Relaxed structures from a DFT study of an N vacancy near the interface of pseudomorphic Al0.5Ga0.5N on GaN(0001)

They can include metastable forms and reference structures, such as a clean host or a free molecule. Learned potentials proposed many of the starting structures, and made any amorphous part.

A periodic cell (Al40Ga120N159, net moment 1 μB), relaxed in r2SCAN:
319
Lattice="12.7344 0 0 0 11.0283 0 0 0 25.6158" pbc="T T T"
N 0.002 1.841 0.726
N 3.182 1.839 0.681
N 6.369 1.841 0.727
N 9.549 1.839 0.681
N 1.59 4.596 0.681
N 4.778 4.598 0.727
N 7.958 4.596 0.681
N 11.145 4.598 0.727
N 3.186 7.355 0.727
N 6.366 7.353 0.681
N 9.553 7.355 0.727
N 12.733 7.353 0.681
N 1.593 10.112 0.726
N 4.774 10.11 0.681
N 7.961 10.112 0.728
N 11.141 10.11 0.682
Ga 1.597 0.924 1.349
Ga 4.771 0.918 1.337
Ga 11.137 0.918 1.338
Ga 0.006 3.681 1.349
Ga 3.179 3.675 1.337
Ga 6.374 3.681 1.35
Ga 9.546 3.675 1.338
Ga 1.587 6.433 1.337
Ga 4.782 6.439 1.349
Ga 7.954 6.432 1.338
Ga 11.148 6.438 1.35
Ga 3.189 9.196 1.349
Ga 6.362 9.189 1.338
Ga 12.729 9.19 1.338
Ga 7.965 0.924 1.351
Ga 9.557 9.195 1.351
N 1.596 0.924 3.303
N 4.777 0.922 3.296
N 7.965 0.924 3.306
N 11.143 0.922 3.297
N 0.005 3.681 3.304
N 3.186 3.679 3.296
N 6.374 3.681 3.304
N 9.553 3.678 3.297
N 1.593 6.437 3.296
N 4.781 6.439 3.303
N 7.961 6.436 3.298
N 11.147 6.438 3.303
N 0 9.194 3.297
N 3.188 9.197 3.303
N 6.369 9.193 3.297
N 9.556 9.195 3.306
Ga 0.002 1.841 3.932
Ga 3.187 1.841 3.935
Ga 6.37 1.841 3.933
Ga 9.556 1.843 3.939
Ga 1.597 4.6 3.934
Ga 4.78 4.599 3.93
Ga 7.965 4.599 3.938
Ga 11.145 4.599 3.932
Ga 0.003 7.358 3.936
Ga 3.187 7.358 3.93
Ga 6.373 7.357 3.937
Ga 9.554 7.355 3.935
Ga 1.593 10.114 3.934
Ga 4.78 10.114 3.937
Ga 7.962 10.112 3.935
Ga 11.146 10.115 3.94
N 0.005 1.844 5.889
N 3.188 1.84 5.89
N 6.373 1.843 5.891
N 9.558 1.844 5.897
N 1.601 4.603 5.89
N 4.785 4.601 5.886
N 7.969 4.6 5.895
N 11.149 4.601 5.889
N 0.003 7.36 5.891
N 3.192 7.362 5.887
N 6.376 7.358 5.893
N 9.558 7.356 5.894
N 1.595 10.117 5.893
N 4.782 10.115 5.893
N 7.965 10.113 5.893
N 11.148 10.117 5.897
Ga 1.593 0.927 6.53
Ga 4.781 0.925 6.526
Ga 7.965 0.923 6.527
Ga 11.151 0.927 6.533
Ga 0.006 3.682 6.521
Ga 3.195 3.68 6.516
Ga 6.376 3.681 6.525
Ga 9.561 3.682 6.532
Ga 1.598 6.445 6.516
Ga 4.782 6.439 6.523
Ga 7.967 6.439 6.528
Ga 11.149 6.436 6.53
Ga 0.005 9.197 6.529
Ga 3.187 9.199 6.526
Ga 6.373 9.196 6.527
Ga 9.557 9.194 6.53
N 1.591 0.932 8.491
N 4.781 0.926 8.482
N 7.965 0.922 8.486
N 11.155 0.93 8.492
N 0.015 3.687 8.476
N 3.204 3.678 8.467
N 6.381 3.681 8.483
N 9.568 3.682 8.49
N 4.783 6.442 8.481
N 7.97 6.439 8.485
N 11.152 6.431 8.491
N 1.601 6.454 8.468
N 0.006 9.199 8.486
N 3.186 9.205 8.485
N 6.373 9.196 8.483
N 9.559 9.192 8.489
Ga 3.189 1.845 9.114
Ga 6.373 1.842 9.118
Ga 9.557 1.843 9.119
Ga 0.005 1.863 9.138
Ga 1.614 4.611 9.079
Ga 4.788 4.602 9.111
Ga 7.974 4.6 9.117
Ga 11.166 4.592 9.136
Ga 0.007 7.36 9.116
Ga 3.191 7.365 9.112
Ga 6.378 7.358 9.115
Ga 9.563 7.352 9.127
Ga 1.593 10.123 9.125
Ga 4.783 10.118 9.116
Ga 7.965 10.111 9.121
Ga 11.15 10.118 9.12
N 1.658 4.637 11.012
N 3.184 1.845 11.072
N 6.368 1.839 11.078
N 9.551 1.838 11.072
N 12.731 1.882 11.106
N 4.798 4.603 11.07
N 7.979 4.597 11.071
N 11.178 4.577 11.102
N 9.567 7.343 11.088
N 0.006 7.359 11.073
N 3.197 7.377 11.072
N 6.381 7.357 11.071
N 1.585 10.13 11.088
N 4.783 10.12 11.072
N 7.963 10.104 11.081
N 11.148 10.118 11.074
Ga 1.577 0.948 11.722
Ga 4.772 0.926 11.714
Ga 7.961 0.917 11.706
Ga 11.143 0.929 11.718
Ga 3.203 3.686 11.688
Ga 6.384 3.68 11.701
Ga 9.566 3.671 11.716
Ga 4.785 6.444 11.697
Ga 7.967 6.431 11.716
Ga 11.161 6.413 11.722
Ga 1.607 6.452 11.689
Ga 3.185 9.213 11.703
Ga 6.367 9.192 11.715
Ga 9.56 9.186 11.708
Ga 12.732 9.194 11.717
Ga 0.097 3.739 11.794
N 4.72 0.906 13.681
N 7.969 0.919 13.66
N 11.07 0.87 13.678
N 1.552 1.001 13.68
N 9.487 3.633 13.677
N 3.166 3.661 13.661
N 6.394 3.69 13.657
N 1.572 6.438 13.662
N 7.925 6.405 13.683
N 11.2 6.36 13.68
N 4.804 6.46 13.653
N 3.194 9.238 13.659
N 6.324 9.17 13.682
N 9.581 9.172 13.663
N 12.691 9.16 13.684
Al 1.637 4.629 14.19
Al 3.156 1.846 14.261
Ga 6.353 1.834 14.274
Al 9.525 1.819 14.265
Ga 12.613 1.926 14.314
Ga 11.171 4.444 14.309
Ga 4.785 4.604 14.271
Al 7.952 4.588 14.265
Ga 9.566 7.307 14.279
Al 12.729 7.334 14.262
Ga 3.19 7.379 14.271
Al 6.368 7.352 14.262
Ga 1.559 10.139 14.277
Al 4.766 10.117 14.263
Ga 7.957 10.091 14.275
Al 11.13 10.09 14.267
N 1.524 4.558 16.09
N 3.137 1.815 16.156
N 9.502 1.809 16.163
N 6.384 1.85 16.233
N 4.79 4.61 16.229
N 7.912 4.569 16.161
N 6.326 7.328 16.157
N 12.691 7.327 16.157
N 3.203 7.364 16.229
N 9.572 7.359 16.236
N 1.61 10.123 16.233
N 4.732 10.087 16.158
N 7.979 10.117 16.235
N 11.098 10.079 16.163
N 0.012 1.836 16.276
N 11.15 4.606 16.271
Al 1.586 0.913 16.802
Ga 4.755 0.912 16.803
Al 7.949 0.913 16.801
Ga 11.113 0.899 16.817
Ga 3.156 3.666 16.785
Al 6.358 3.673 16.799
Ga 9.521 3.659 16.816
Al 12.717 3.666 16.798
Ga 1.57 6.419 16.785
Al 4.771 6.433 16.797
Ga 7.942 6.421 16.805
Al 11.136 6.43 16.802
Al 3.177 9.19 16.797
Ga 6.349 9.18 16.804
Al 9.544 9.182 16.8
Ga 12.717 9.18 16.804
N 1.621 0.933 18.697
N 7.983 0.934 18.695
N 0.032 3.695 18.692
N 3.137 3.657 18.747
N 6.391 3.692 18.692
N 1.552 6.404 18.747
N 4.802 6.45 18.69
N 11.17 6.452 18.697
N 3.21 9.206 18.69
N 9.577 9.204 18.694
N 4.733 0.898 18.762
N 11.098 0.893 18.773
N 9.506 3.65 18.772
N 7.918 6.41 18.764
N 6.326 9.167 18.763
N 12.695 9.166 18.764
Ga 0 1.838 19.331
Al 3.17 1.834 19.329
Ga 6.365 1.838 19.334
Al 9.535 1.829 19.339
Al 1.579 4.589 19.334
Ga 4.771 4.596 19.328
Al 7.944 4.588 19.336
Ga 11.143 4.596 19.331
Al 6.355 7.346 19.332
Al 12.724 7.344 19.33
Ga 3.182 7.351 19.328
Ga 9.55 7.352 19.336
Ga 1.592 10.109 19.335
Al 4.762 10.103 19.331
Ga 7.958 10.108 19.335
Al 11.13 10.099 19.336
N 3.143 1.818 21.222
N 9.508 1.814 21.23
N 1.552 4.573 21.224
N 7.916 4.572 21.227
N 6.325 7.329 21.224
N 12.696 7.328 21.222
N 4.734 10.087 21.223
N 11.102 10.084 21.227
N 0.026 1.854 21.293
N 6.392 1.854 21.295
N 4.799 4.611 21.291
N 11.168 4.61 21.294
N 3.208 7.367 21.29
N 9.576 7.367 21.297
N 1.618 10.125 21.295
N 7.984 10.124 21.296
Al 1.591 0.921 21.864
Ga 4.76 0.912 21.863
Al 7.957 0.919 21.868
Ga 11.129 0.911 21.864
Al -0.001 3.676 21.865
Ga 3.169 3.67 21.865
Al 6.365 3.677 21.865
Ga 9.536 3.669 21.865
Ga 1.578 6.426 21.865
Al 4.774 6.434 21.863
Ga 7.944 6.426 21.866
Al 11.143 6.433 21.864
Al 3.183 9.19 21.864
Ga 6.352 9.183 21.864
Al 9.55 9.19 21.868
Ga 12.721 9.181 21.865
N 1.625 0.94 23.759
N 4.738 0.899 23.822
N 7.992 0.939 23.762
N 11.106 0.899 23.823
N 0.034 3.697 23.759
N 3.147 3.656 23.823
N 6.4 3.697 23.76
N 9.514 3.656 23.823
N 1.555 6.413 23.823
N 7.922 6.413 23.824
N 4.808 6.454 23.758
N 11.177 6.454 23.759
N 3.217 9.21 23.759
N 6.33 9.17 23.823
N 9.584 9.211 23.762
N 12.697 9.17 23.823
Ga 0.003 1.841 24.39
Al 3.178 1.836 24.399
Ga 6.369 1.841 24.392
Al 9.546 1.836 24.399
Al 1.586 4.593 24.399
Ga 4.778 4.598 24.391
Al 7.954 4.593 24.399
Ga 11.145 4.598 24.391
Ga 3.187 7.355 24.391
Al 6.362 7.351 24.399
Ga 9.554 7.355 24.391
Al 12.729 7.351 24.399
Ga 1.595 10.112 24.39
Al 4.77 10.107 24.398
Ga 7.961 10.112 24.393
Al 11.137 10.107 24.399

A periodic cell (Al40Ga120N159, charge +2, net moment 1 μB), relaxed in r2SCAN:
319
Lattice="12.7344 0 0 0 11.0283 0 0 0 25.6158" pbc="T T T"
N 0.001 1.839 0.735
N 3.18 1.837 0.688
N 6.368 1.839 0.732
N 9.549 1.837 0.688
N 1.589 4.594 0.689
N 4.776 4.596 0.733
N 7.957 4.594 0.687
N 11.144 4.596 0.735
N 3.184 7.353 0.733
N 6.364 7.351 0.686
N 9.552 7.353 0.733
N 12.732 7.351 0.688
N 1.592 10.11 0.733
N 4.772 10.108 0.686
N 7.96 10.11 0.731
N 11.14 10.108 0.687
Ga 4.769 0.915 1.339
Ga 11.136 0.916 1.341
Ga 3.177 3.673 1.341
Ga 9.544 3.673 1.341
Ga 1.586 6.43 1.341
Ga 7.952 6.43 1.339
Ga 6.361 9.187 1.339
Ga 12.728 9.187 1.34
Ga 1.596 0.922 1.353
Ga 7.963 0.922 1.351
Ga 0.004 3.679 1.355
Ga 6.371 3.679 1.351
Ga 4.78 6.436 1.351
Ga 11.147 6.436 1.353
Ga 3.188 9.193 1.351
Ga 9.555 9.193 1.351
N 1.592 0.92 3.311
N 4.772 0.918 3.3
N 7.959 0.919 3.307
N 11.14 0.918 3.304
N 0 3.677 3.314
N 3.18 3.675 3.303
N 6.367 3.677 3.308
N 9.548 3.675 3.303
N 1.589 6.431 3.304
N 4.776 6.434 3.308
N 7.955 6.432 3.3
N 11.143 6.433 3.311
N 3.184 9.191 3.308
N 6.364 9.189 3.3
N 9.551 9.191 3.308
N 12.731 9.188 3.302
Ga 3.184 1.838 3.931
Ga 6.365 1.837 3.927
Ga 9.549 1.837 3.93
Ga 12.732 1.837 3.93
Ga 1.592 4.595 3.933
Ga 4.774 4.595 3.927
Ga 7.957 4.596 3.93
Ga 11.14 4.594 3.929
Ga 0 7.353 3.931
Ga 3.183 7.352 3.927
Ga 6.367 7.353 3.93
Ga 9.547 7.352 3.927
Ga 1.59 10.107 3.927
Ga 4.775 10.109 3.931
Ga 7.956 10.108 3.927
Ga 11.141 10.108 3.93
N 3.183 1.837 5.895
N 6.365 1.837 5.891
N 9.548 1.837 5.894
N 12.732 1.837 5.901
N 1.59 4.595 5.902
N 4.774 4.595 5.892
N 7.956 4.595 5.893
N 11.14 4.594 5.9
N -0.001 7.352 5.896
N 3.182 7.352 5.893
N 6.366 7.352 5.893
N 9.547 7.352 5.892
N 1.59 10.107 5.893
N 4.774 10.109 5.893
N 7.956 10.108 5.891
N 11.14 10.107 5.894
Ga 1.594 0.915 6.509
Ga 4.776 0.917 6.514
Ga 7.954 0.916 6.513
Ga 11.136 0.915 6.509
Ga 3.187 3.674 6.511
Ga 6.364 3.674 6.513
Ga 9.543 3.674 6.509
Ga 12.732 3.675 6.511
Ga 1.592 6.437 6.511
Ga 4.775 6.433 6.514
Ga 7.956 6.433 6.514
Ga 11.139 6.437 6.509
Ga 3.184 9.19 6.514
Ga 6.365 9.189 6.514
Ga 9.546 9.189 6.513
Ga 12.733 9.191 6.514
N 1.593 0.914 8.484
N 4.774 0.918 8.479
N 7.955 0.917 8.48
N 11.135 0.913 8.481
N 3.185 3.674 8.484
N 6.364 3.674 8.481
N 9.542 3.673 8.48
N 12.731 3.675 8.505
N 1.591 6.437 8.484
N 4.774 6.433 8.482
N 7.956 6.432 8.479
N 11.139 6.438 8.483
N 3.183 9.19 8.482
N 6.365 9.19 8.478
N 9.546 9.189 8.481
N 12.732 9.19 8.48
Ga 3.189 1.834 9.099
Ga 6.364 1.835 9.103
Ga 9.542 1.833 9.097
Ga 12.73 1.815 9.067
Ga 1.607 4.604 9.07
Ga 4.779 4.597 9.101
Ga 7.95 4.598 9.098
Ga 11.12 4.603 9.066
Ga -0.001 7.356 9.098
Ga 3.188 7.355 9.101
Ga 6.366 7.355 9.101
Ga 9.54 7.354 9.101
Ga 1.591 10.101 9.101
Ga 4.778 10.109 9.1
Ga 7.953 10.107 9.103
Ga 11.138 10.101 9.098
N 3.184 1.839 11.067
N 6.362 1.836 11.07
N 9.548 1.837 11.066
N 12.727 1.821 11.079
N 1.597 4.599 11.086
N 4.771 4.595 11.071
N 7.957 4.597 11.064
N 11.124 4.598 11.079
N 9.546 7.348 11.071
N 0.001 7.353 11.068
N 3.181 7.35 11.072
N 6.368 7.353 11.065
N 1.586 10.107 11.072
N 4.777 10.111 11.064
N 7.954 10.106 11.069
N 11.142 10.106 11.065
Ga 12.726 3.672 11.451
Ga 1.606 0.911 11.68
Ga 4.777 0.914 11.703
Ga 7.95 0.913 11.691
Ga 11.119 0.904 11.688
Ga 3.198 3.666 11.692
Ga 6.366 3.672 11.684
Ga 9.526 3.665 11.688
Ga 4.78 6.436 11.689
Ga 7.951 6.433 11.7
Ga 11.14 6.45 11.68
Ga 1.591 6.452 11.692
Ga 3.189 9.194 11.684
Ga 6.363 9.188 11.703
Ga 9.543 9.189 11.686
Ga 12.73 9.192 11.701
N 1.622 0.948 13.642
N 7.99 0.936 13.649
N 6.401 3.686 13.643
N 11.183 6.447 13.642
N 4.809 6.453 13.65
N 3.217 9.221 13.643
N 9.577 9.205 13.644
N 4.739 0.905 13.673
N 11.1 0.893 13.666
N 9.511 3.65 13.665
N 3.164 3.657 13.667
N 1.567 6.43 13.668
N 7.928 6.412 13.674
N 6.334 9.174 13.673
N 12.702 9.169 13.675
Ga 12.724 1.654 14.324
Al 3.194 1.836 14.269
Ga 6.367 1.832 14.274
Al 9.535 1.828 14.268
Ga 4.818 4.605 14.277
Al 7.933 4.6 14.262
Al 1.811 4.723 14.332
Ga 10.979 4.679 14.323
Al 0.003 7.357 14.269
Ga 3.219 7.388 14.277
Al 6.37 7.36 14.261
Ga 9.526 7.369 14.277
Ga 1.599 10.086 14.278
Al 4.783 10.117 14.261
Ga 7.952 10.11 14.274
Al 11.131 10.079 14.263
N 1.558 4.577 16.145
N 7.928 4.574 16.15
N 3.151 1.82 16.153
N 9.516 1.818 16.152
N 0.028 1.859 16.218
N 6.396 1.855 16.227
N 4.804 4.612 16.226
N 11.175 4.611 16.218
N 6.335 7.332 16.151
N 12.702 7.336 16.153
N 3.212 7.371 16.226
N 9.583 7.367 16.224
N 1.621 10.13 16.225
N 4.742 10.09 16.151
N 7.988 10.125 16.227
N 11.109 10.092 16.15
Al 1.616 0.917 16.815
Ga 4.774 0.909 16.813
Al 7.956 0.916 16.806
Ga 11.11 0.905 16.825
Al 0.006 3.681 16.799
Ga 3.197 3.656 16.828
Al 6.373 3.675 16.808
Ga 9.522 3.656 16.825
Al 4.784 6.439 16.808
Ga 7.947 6.429 16.813
Ga 1.581 6.456 16.828
Al 11.149 6.456 16.815
Al 3.193 9.198 16.808
Ga 6.359 9.184 16.81
Al 9.55 9.193 16.807
Ga 12.725 9.193 16.816
N 1.624 0.941 18.691
N 7.994 0.94 18.691
N 0.035 3.697 18.676
N 6.402 3.697 18.691
N 4.809 6.454 18.691
N 11.178 6.451 18.691
N 3.216 9.211 18.691
N 9.587 9.21 18.69
N 4.742 0.901 18.761
N 11.112 0.902 18.762
N 3.15 3.658 18.762
N 9.521 3.658 18.762
N 1.559 6.414 18.762
N 7.927 6.414 18.76
N 6.334 9.172 18.76
N 12.702 9.171 18.761
Ga 0.008 1.844 19.349
Al 3.18 1.833 19.347
Ga 6.375 1.842 19.346
Al 9.542 1.833 19.347
Al 1.586 4.592 19.345
Ga 4.787 4.603 19.349
Al 7.952 4.595 19.345
Ga 11.152 4.6 19.349
Ga 3.195 7.359 19.349
Al 6.362 7.351 19.342
Ga 9.555 7.358 19.347
Al 12.728 7.351 19.347
Ga 1.599 10.112 19.349
Al 4.771 10.107 19.342
Ga 7.965 10.113 19.345
Al 11.136 10.104 19.345
N 3.147 1.818 21.228
N 9.515 1.818 21.228
N 1.554 4.574 21.226
N 7.924 4.574 21.227
N 6.331 7.331 21.226
N 12.698 7.332 21.228
N 4.739 10.089 21.226
N 11.107 10.089 21.227
N 0.03 1.858 21.296
N 6.398 1.856 21.297
N 4.805 4.613 21.297
N 11.175 4.612 21.295
N 3.213 7.37 21.297
N 9.582 7.37 21.296
N 1.622 10.128 21.297
N 7.99 10.127 21.296
Al 1.596 0.922 21.877
Ga 4.766 0.913 21.876
Al 7.962 0.921 21.876
Ga 11.132 0.914 21.877
Al 0.004 3.679 21.879
Ga 3.174 3.671 21.877
Al 6.372 3.678 21.876
Ga 9.54 3.671 21.877
Ga 1.582 6.428 21.877
Al 4.78 6.436 21.876
Ga 7.949 6.428 21.876
Al 11.146 6.436 21.877
Al 3.188 9.194 21.876
Ga 6.357 9.185 21.874
Al 9.554 9.193 21.875
Ga 12.724 9.185 21.878
N 1.626 0.94 23.766
N 4.74 0.899 23.828
N 7.994 0.94 23.765
N 11.108 0.899 23.828
N 0.035 3.697 23.767
N 3.148 3.656 23.828
N 6.402 3.697 23.765
N 9.517 3.656 23.828
N 1.557 6.413 23.828
N 7.924 6.413 23.827
N 4.81 6.454 23.765
N 11.178 6.453 23.765
N 3.218 9.211 23.765
N 6.332 9.17 23.827
N 9.586 9.211 23.765
N 12.699 9.17 23.829
Ga 0.004 1.841 24.401
Al 3.18 1.836 24.407
Ga 6.372 1.841 24.398
Al 9.547 1.836 24.407
Al 1.588 4.593 24.408
Ga 4.78 4.598 24.399
Al 7.955 4.593 24.406
Ga 11.147 4.598 24.401
Al 12.73 7.35 24.407
Ga 3.188 7.355 24.399
Al 6.363 7.351 24.405
Ga 9.555 7.355 24.399
Ga 1.596 10.112 24.399
Al 4.772 10.107 24.405
Ga 7.963 10.112 24.398
Al 11.139 10.107 24.407

A periodic cell (Al40Ga120N159, charge +3), relaxed in r2SCAN:
319
Lattice="12.7344 0 0 0 11.0283 0 0 0 25.6158" pbc="T T T"
N 0.001 1.84 0.74
N 3.18 1.837 0.692
N 6.368 1.839 0.735
N 9.549 1.837 0.692
N 1.588 4.593 0.694
N 4.775 4.596 0.736
N 7.957 4.594 0.691
N 11.144 4.595 0.74
N 3.183 7.353 0.736
N 6.364 7.351 0.689
N 9.552 7.352 0.736
N 12.732 7.35 0.693
N 1.592 10.111 0.737
N 4.773 10.108 0.689
N 7.96 10.11 0.734
N 11.14 10.109 0.692
Ga 4.769 0.915 1.339
Ga 11.136 0.916 1.343
Ga 3.177 3.673 1.343
Ga 9.544 3.673 1.343
Ga 1.586 6.429 1.343
Ga 7.952 6.43 1.339
Ga 6.361 9.187 1.339
Ga 12.728 9.187 1.34
Ga 1.596 0.922 1.355
Ga 7.963 0.921 1.351
Ga 0.004 3.679 1.358
Ga 6.371 3.679 1.351
Ga 4.78 6.436 1.351
Ga 11.146 6.436 1.355
Ga 3.188 9.193 1.352
Ga 9.554 9.193 1.352
N 1.591 0.92 3.315
N 4.772 0.917 3.3
N 7.959 0.919 3.308
N 11.141 0.918 3.308
N 0 3.677 3.319
N 3.179 3.676 3.307
N 6.367 3.676 3.308
N 9.549 3.676 3.307
N 1.589 6.43 3.307
N 4.777 6.434 3.308
N 7.955 6.432 3.3
N 11.143 6.432 3.315
N 3.185 9.191 3.309
N 6.364 9.189 3.3
N 9.551 9.191 3.308
N 12.731 9.189 3.302
Ga 3.186 1.837 3.926
Ga 6.365 1.837 3.923
Ga 9.548 1.837 3.925
Ga 12.732 1.837 3.93
Ga 1.592 4.595 3.933
Ga 4.775 4.596 3.922
Ga 7.956 4.597 3.925
Ga 11.14 4.594 3.929
Ga 0 7.354 3.926
Ga 3.184 7.352 3.923
Ga 6.367 7.353 3.927
Ga 9.546 7.352 3.922
Ga 1.591 10.106 3.923
Ga 4.776 10.109 3.927
Ga 7.956 10.108 3.923
Ga 11.141 10.107 3.926
N 3.185 1.836 5.892
N 6.365 1.838 5.889
N 9.546 1.836 5.892
N 12.732 1.838 5.91
N 1.589 4.594 5.912
N 4.776 4.596 5.889
N 7.955 4.596 5.891
N 11.142 4.594 5.91
N -0.001 7.354 5.893
N 3.185 7.353 5.89
N 6.366 7.352 5.891
N 9.546 7.353 5.889
N 1.591 10.105 5.891
N 4.775 10.109 5.891
N 7.956 10.108 5.889
N 11.14 10.105 5.892
Ga 1.599 0.912 6.497
Ga 4.778 0.916 6.507
Ga 7.952 0.915 6.506
Ga 11.131 0.912 6.497
Ga 3.193 3.672 6.498
Ga 6.365 3.674 6.505
Ga 9.538 3.671 6.497
Ga 12.732 3.675 6.51
Ga 1.593 6.444 6.498
Ga 4.776 6.433 6.506
Ga 7.955 6.434 6.506
Ga 11.138 6.444 6.497
Ga -0.001 9.192 6.506
Ga 3.186 9.19 6.506
Ga 6.366 9.189 6.508
Ga 9.544 9.19 6.506
N 1.602 0.908 8.476
N 4.775 0.918 8.475
N 7.954 0.917 8.478
N 11.127 0.907 8.474
N 3.196 3.67 8.474
N 6.364 3.672 8.477
N 9.534 3.669 8.473
N 12.732 3.675 8.547
N 1.594 6.448 8.475
N 4.775 6.432 8.479
N 7.955 6.432 8.476
N 11.137 6.449 8.476
N 3.186 9.191 8.479
N 6.365 9.189 8.475
N 9.543 9.19 8.478
N 12.733 9.191 8.478
Ga 12.731 1.782 9.032
Ga 1.637 4.621 9.034
Ga 11.092 4.62 9.031
Ga 3.193 1.833 9.09
Ga 6.364 1.835 9.094
Ga 9.539 1.832 9.088
Ga 4.785 4.598 9.092
Ga 7.945 4.599 9.088
Ga 0 7.359 9.089
Ga 3.195 7.359 9.092
Ga 6.367 7.356 9.093
Ga 9.534 7.358 9.092
Ga 1.595 10.096 9.092
Ga 4.78 10.111 9.092
Ga 7.95 10.109 9.095
Ga 11.135 10.096 9.09
N 3.184 1.84 11.065
N 6.363 1.835 11.065
N 9.55 1.837 11.065
N 12.728 1.808 11.069
N 1.611 4.608 11.071
N 4.772 4.596 11.066
N 7.957 4.597 11.06
N 11.115 4.605 11.068
N 9.544 7.348 11.067
N 0.001 7.352 11.066
N 3.184 7.351 11.067
N 6.369 7.354 11.062
N 1.587 10.105 11.069
N 4.779 10.113 11.059
N 7.952 10.108 11.065
N 11.142 10.104 11.063
Ga 12.731 3.674 11.187
Ga 1.61 0.908 11.665
Ga 4.78 0.913 11.697
Ga 7.949 0.913 11.686
Ga 11.118 0.902 11.674
Ga 3.202 3.666 11.68
Ga 6.366 3.67 11.671
Ga 9.524 3.664 11.673
Ga 4.782 6.437 11.679
Ga 7.949 6.433 11.691
Ga 1.594 6.455 11.68
Ga 11.138 6.454 11.665
Ga 3.194 9.195 11.669
Ga 6.363 9.189 11.696
Ga 9.538 9.19 11.672
Ga 12.73 9.192 11.693
N 1.631 0.94 13.635
N 7.991 0.939 13.646
N 6.4 3.677 13.633
N 4.811 6.45 13.646
N 11.18 6.459 13.635
N 3.228 9.226 13.633
N 9.565 9.208 13.635
N 4.739 0.908 13.671
N 11.094 0.883 13.661
N 9.502 3.649 13.66
N 3.173 3.656 13.661
N 1.573 6.442 13.662
N 7.926 6.408 13.671
N 6.334 9.175 13.67
N 12.702 9.169 13.674
Al 3.2 1.837 14.274
Ga 6.367 1.828 14.275
Al 9.531 1.825 14.275
Ga 4.843 4.604 14.275
Al 7.907 4.598 14.259
Al 0.006 7.359 14.274
Ga 3.24 7.41 14.275
Al 6.37 7.363 14.26
Ga 9.503 7.393 14.277
Ga 1.615 10.059 14.277
Al 4.789 10.123 14.26
Ga 7.944 10.116 14.274
Al 11.114 10.055 14.261
Ga 12.73 1.449 14.388
Al 1.965 4.813 14.388
Ga 10.806 4.787 14.388
N 1.559 4.579 16.142
N 7.928 4.573 16.146
N 6.335 7.331 16.149
N 4.742 10.089 16.149
N 11.108 10.093 16.147
N 3.152 1.819 16.155
N 9.515 1.817 16.155
N 0.028 1.854 16.219
N 6.396 1.855 16.226
N 4.802 4.612 16.223
N 11.17 4.614 16.219
N 12.701 7.338 16.155
N 3.212 7.37 16.223
N 9.583 7.367 16.222
N 1.622 10.131 16.222
N 7.988 10.124 16.225
Al 1.63 0.913 16.834
Ga 4.778 0.906 16.82
Al 7.951 0.913 16.812
Ga 11.094 0.899 16.846
Ga 3.206 3.646 16.845
Ga 9.508 3.646 16.846
Al 0.008 3.682 16.798
Al 6.372 3.672 16.815
Al 4.786 6.439 16.814
Ga 7.944 6.429 16.82
Ga 1.579 6.468 16.845
Al 11.151 6.471 16.834
Al 3.197 9.199 16.816
Ga 6.358 9.183 16.816
Al 9.546 9.194 16.814
Ga 12.724 9.196 16.824
N 1.625 0.941 18.699
N 7.994 0.94 18.693
N 0.034 3.696 18.669
N 6.402 3.697 18.693
N 4.809 6.453 18.692
N 11.178 6.452 18.699
N 3.216 9.211 18.693
N 9.587 9.21 18.692
N 4.742 0.901 18.763
N 11.11 0.901 18.77
N 3.15 3.658 18.768
N 9.519 3.657 18.769
N 1.559 6.414 18.768
N 7.927 6.414 18.761
N 6.334 9.171 18.761
N 12.702 9.172 18.763
Al 6.362 7.351 19.349
Ga 0.008 1.845 19.359
Al 3.182 1.832 19.359
Ga 6.375 1.842 19.355
Al 9.539 1.831 19.36
Al 1.585 4.591 19.352
Ga 4.788 4.604 19.359
Al 7.949 4.596 19.355
Ga 11.152 4.599 19.359
Ga 3.198 7.36 19.36
Ga 9.553 7.359 19.358
Al 12.728 7.353 19.36
Ga 1.6 10.11 19.361
Al 4.772 10.106 19.35
Ga 7.964 10.113 19.353
Al 11.136 10.101 19.357
N 3.147 1.818 21.234
N 9.515 1.817 21.235
N 1.553 4.573 21.228
N 7.923 4.574 21.232
N 6.331 7.331 21.229
N 12.698 7.332 21.234
N 4.739 10.088 21.23
N 11.107 10.089 21.233
N 0.03 1.859 21.299
N 6.397 1.856 21.3
N 4.805 4.613 21.302
N 11.175 4.612 21.299
N 3.213 7.37 21.302
N 9.582 7.37 21.301
N 1.621 10.128 21.302
N 7.99 10.127 21.299
Al 1.596 0.923 21.885
Ga 4.766 0.912 21.884
Al 7.962 0.92 21.884
Ga 11.132 0.913 21.887
Al 0.004 3.679 21.888
Ga 3.173 3.671 21.885
Al 6.371 3.678 21.884
Ga 9.54 3.671 21.886
Ga 1.582 6.427 21.886
Al 4.78 6.436 21.884
Ga 7.947 6.428 21.884
Al 11.146 6.436 21.885
Al 3.189 9.194 21.884
Ga 6.357 9.184 21.882
Al 9.554 9.193 21.884
Ga 12.724 9.185 21.888
N 1.625 0.94 23.771
N 4.74 0.899 23.832
N 7.994 0.94 23.77
N 11.108 0.9 23.833
N 0.035 3.697 23.772
N 3.147 3.657 23.832
N 6.402 3.697 23.77
N 9.517 3.656 23.833
N 1.556 6.412 23.833
N 7.924 6.413 23.832
N 4.81 6.454 23.769
N 11.178 6.453 23.77
N 3.218 9.211 23.77
N 6.332 9.17 23.83
N 9.586 9.211 23.77
N 12.699 9.17 23.835
Ga 0.004 1.841 24.408
Al 3.179 1.836 24.412
Ga 6.371 1.841 24.403
Al 9.547 1.836 24.413
Al 1.588 4.593 24.414
Ga 4.78 4.598 24.404
Al 7.955 4.593 24.412
Ga 11.147 4.598 24.407
Al 12.73 7.349 24.413
Ga 3.188 7.355 24.404
Al 6.363 7.351 24.41
Ga 9.555 7.355 24.404
Ga 1.597 10.113 24.405
Al 4.772 10.107 24.41
Ga 7.963 10.112 24.403
Al 11.138 10.107 24.413
